Relaxed point defects in CuLiSe (P4/nmm)

Each is one defect in a periodic cell, named by the atoms that it adds and removes. Nearby atoms may have rearranged, and its site needn't be the most stable one. Unless it was free, the lattice is the bulk crystal's, which may come from another functional.

One Se vacancy (Cu16Li16Se15, charge +2), loosely relaxed in r2SCAN:
47
Lattice="0 7.71 -6.3668 7.71 0 -6.3668 -7.71 0 -6.3668" pbc="T T T"
Li -1.088 6.62 -16.964
Li 0.949 4.876 -14.886
Se -0.933 6.785 -14.354
Se 2.869 6.766 -14.332
Cu 0.947 2.937 -12.83
Cu 2.897 4.834 -12.773
Cu -0.969 4.863 -12.762
Cu -2.853 6.737 -12.772
Cu 4.8 6.738 -12.781
Cu 0.958 6.654 -12.655
Se -2.708 0.955 -11.129
Se 0.973 4.636 -11.122
Se -2.891 4.82 -11.123
Se 4.816 4.821 -11.13
Se -6.747 4.997 -11.126
Li -4.788 2.92 -10.597
Li -1.097 3.02 -10.57
Li 3.02 3.011 -10.597
Li -4.683 6.613 -10.568
Li -0.993 6.717 -10.595
Li 2.952 6.687 -10.595
Li -2.838 0.954 -8.519
Li 4.76 0.977 -8.519
Li -2.891 4.818 -8.495
Li 0.972 4.764 -8.516
Li 4.818 4.817 -8.496
Li 0.964 0.962 -8.219
Se -4.847 2.873 -7.969
Se -0.944 2.868 -7.966
Se 2.853 2.857 -7.985
Se 6.745 2.895 -7.981
Se 2.891 6.742 -7.981
Se -0.946 6.772 -7.968
Cu -4.774 0.951 -6.46
Cu 6.702 0.982 -6.461
Cu 0.975 6.7 -6.462
Cu -2.877 2.898 -6.416
Cu 4.776 2.895 -6.404
Cu -0.97 4.803 -6.408
Cu 2.9 4.777 -6.397
Cu -1.047 0.964 -6.283
Cu 2.981 0.967 -6.284
Cu 0.963 2.975 -6.288
Se -3.066 0.961 -4.762
Se 0.965 0.961 -4.794
Li -1.026 2.951 -4.229
Li 0.963 0.964 -2.173

One Li vacancy (Cu16Li15Se16, charge -1), loosely relaxed in r2SCAN:
47
Lattice="0 7.71 -6.3668 7.71 0 -6.3668 -7.71 0 -6.3668" pbc="T T T"
Li -0.919 6.786 -16.934
Li 0.961 4.839 -14.854
Se -0.993 6.711 -14.335
Se 2.909 6.718 -14.332
Cu 0.958 6.772 -12.797
Cu -0.94 0.962 -12.73
Cu -2.881 2.9 -12.734
Cu 0.957 2.863 -12.736
Cu -4.802 4.836 -12.727
Cu -0.977 4.803 -12.727
Cu 2.904 4.805 -12.726
Cu -2.911 6.724 -12.734
Cu 4.83 6.727 -12.734
Cu -6.75 6.764 -12.736
Se -2.895 0.96 -11.124
Se 0.967 0.956 -11.105
Se -6.744 4.813 -11.12
Se -2.889 4.815 -11.084
Se 0.964 4.821 -11.121
Se 4.822 4.813 -11.089
Li -0.921 2.841 -10.567
Li 2.846 2.844 -10.567
Li -4.828 2.879 -10.638
Li -4.859 6.782 -10.568
Li -0.956 6.751 -10.637
Li 2.883 6.753 -10.637
Li -2.87 0.959 -8.488
Li 4.79 0.961 -8.486
Li -2.896 4.818 -8.474
Li 0.961 4.794 -8.488
Li 4.814 4.818 -8.475
Se -4.829 2.888 -8.007
Se -1.001 2.923 -7.964
Se 2.916 2.918 -7.966
Se 6.745 2.887 -8.003
Se -0.959 6.746 -8.006
Se 2.878 6.752 -8.003
Cu -4.841 0.965 -6.362
Cu -0.935 0.964 -6.425
Cu 2.862 0.967 -6.423
Cu -2.913 2.895 -6.366
Cu 0.956 2.855 -6.433
Cu -0.972 4.834 -6.359
Se -2.889 0.955 -4.752
Se 0.966 0.956 -4.754
Li -0.953 2.875 -4.27
Li 0.96 0.963 -2.128

One interstitial Li atom (Cu16Li17Se16, charge +1), loosely relaxed in r2SCAN:
49
Lattice="0 7.71 -6.3668 7.71 0 -6.3668 -7.71 0 -6.3668" pbc="T T T"
Li -0.989 6.729 -16.968
Li 0.948 4.792 -14.867
Se 2.889 6.731 -14.418
Se -0.929 2.902 -14.337
Se -1.003 6.741 -14.338
Se -4.818 6.764 -14.315
Cu 2.896 4.847 -12.763
Cu 0.967 6.757 -12.775
Cu 4.812 6.752 -12.775
Cu -0.937 0.968 -12.701
Cu 0.969 2.883 -12.701
Cu -0.96 4.823 -12.731
Cu -6.734 6.747 -12.7
Cu -2.902 6.748 -12.7
Se 0.949 0.96 -11.052
Se -2.881 4.777 -11.13
Se 0.957 4.856 -11.13
Se 4.832 4.854 -11.131
Li 2.892 3.253 -10.68
Li -4.815 6.379 -10.673
Li -4.817 2.853 -10.609
Li -0.992 2.904 -10.601
Li -0.931 6.731 -10.599
Li 2.895 6.779 -10.608
Li 2.894 0.964 -9.553
Li -2.928 0.963 -8.492
Li -2.878 4.79 -8.501
Li 0.95 4.849 -8.502
Li 4.831 4.847 -8.501
Li 0.599 0.966 -8.429
Li 5.184 0.963 -8.425
Se 2.888 2.909 -8.054
Se -4.824 2.878 -7.951
Se -1.004 2.901 -7.971
Se -0.926 6.74 -7.97
Cu 2.896 0.966 -6.455
Cu 0.966 2.879 -6.407
Cu 4.808 2.874 -6.409
Cu -0.959 4.821 -6.364
Cu 2.893 4.796 -6.397
Cu -4.815 0.966 -6.27
Cu -0.983 0.965 -6.333
Cu -2.905 2.881 -6.334
Se 0.982 0.963 -4.783
Se 4.808 0.957 -4.785
Se 0.96 4.778 -4.764
Se -2.87 0.959 -4.683
Li -0.934 2.905 -4.234
Li 0.997 0.965 -2.125

One interstitial Cu atom (Cu17Li16Se16, charge +1), relaxed in r2SCAN:
49
Lattice="0 7.71 -6.3668 7.71 0 -6.3668 -7.71 0 -6.3668" pbc="T T T"
Li -0.988 6.731 -16.97
Li 0.95 4.795 -14.865
Se 2.891 6.733 -14.409
Se -0.937 2.902 -14.339
Se -0.993 6.741 -14.341
Se -4.821 6.753 -14.326
Cu 0.992 6.745 -12.771
Cu 4.786 6.74 -12.774
Cu 0.958 2.86 -12.703
Cu -4.819 4.838 -12.735
Cu -0.959 4.824 -12.732
Cu 2.9 4.802 -12.731
Cu -6.75 6.771 -12.704
Cu -2.89 6.771 -12.704
Se 0.941 0.96 -11.063
Se -2.88 4.782 -11.13
Se 4.831 4.847 -11.129
Se 0.959 4.85 -11.131
Li 2.892 3.2 -10.67
Li -4.813 6.429 -10.668
Li -4.818 2.874 -10.601
Li -0.991 2.902 -10.603
Li -0.933 6.731 -10.601
Li 2.896 6.759 -10.6
Cu 2.891 0.96 -9.566
Li -2.907 0.963 -8.497
Li -2.879 4.792 -8.5
Li 0.951 4.846 -8.5
Li 4.831 4.844 -8.498
Li 0.66 0.968 -8.435
Li 5.122 0.964 -8.435
Se -4.822 2.89 -7.958
Se -0.997 2.902 -7.972
Se 2.886 2.905 -8.044
Se -0.934 6.741 -7.97
Cu -0.935 0.964 -6.366
Cu 2.896 0.964 -6.378
Cu 6.723 0.971 -6.368
Cu 0.992 2.89 -6.405
Cu 4.783 2.887 -6.407
Cu -0.959 4.822 -6.363
Cu -4.816 0.968 -6.333
Cu -2.889 2.858 -6.335
Se 0.969 0.961 -4.768
Se 4.82 0.957 -4.775
Se 0.958 4.787 -4.762
Se -2.865 0.956 -4.696
Li -0.935 2.905 -4.235
Li 0.977 0.967 -2.129

Se in place of one Cu atom (Cu15Li16Se17, charge +1), loosely relaxed in r2SCAN:
48
Lattice="0 7.71 -6.3668 7.71 0 -6.3668 -7.71 0 -6.3668" pbc="T T T"
Li -0.999 6.705 -16.99
Li 0.938 4.841 -14.894
Se 2.861 6.792 -14.395
Se -1.008 2.937 -14.282
Se -1.015 6.775 -14.349
Cu -3.046 6.591 -12.95
Cu 0.949 2.883 -12.784
Cu -0.98 4.846 -12.768
Cu 2.81 4.848 -12.829
Cu 0.938 6.765 -12.779
Cu 4.762 6.701 -12.73
Se 0.911 0.943 -11.238
Se 0.935 4.808 -11.153
Se 4.76 4.77 -11.157
Se -2.958 4.862 -11.17
Li -0.985 2.93 -10.639
Li -4.845 3.043 -10.636
Li 2.783 3.018 -10.642
Li -4.947 6.615 -10.65
Li 2.852 6.596 -10.638
Li -0.959 6.338 -10.468
Li 0.928 0.962 -8.6
Li 4.691 4.785 -8.567
Li -3.037 4.864 -8.571
Li 0.949 4.802 -8.538
Li -3.188 0.954 -8.424
Li 4.786 0.971 -8.29
Se -4.952 2.974 -8.117
Se 2.747 6.669 -8.132
Se -1.015 2.88 -7.999
Se 2.858 2.862 -8.031
Se -1.026 6.698 -7.912
Cu -3.034 3.05 -6.588
Cu 2.797 4.804 -6.463
Cu -0.918 0.99 -6.404
Cu 2.965 0.98 -6.386
Cu 0.939 2.882 -6.428
Cu 4.777 2.931 -6.375
Cu -1 4.79 -6.407
Cu 0.934 6.738 -6.433
Cu 6.718 0.96 -6.347
Se -3.774 0.966 -5.467
Se 1.14 0.982 -4.865
Se 4.804 0.962 -4.794
Se 0.925 4.828 -4.786
Se -1.795 0.946 -4.167
Li -0.94 3.261 -4.116
Li 1.066 0.966 -2.089
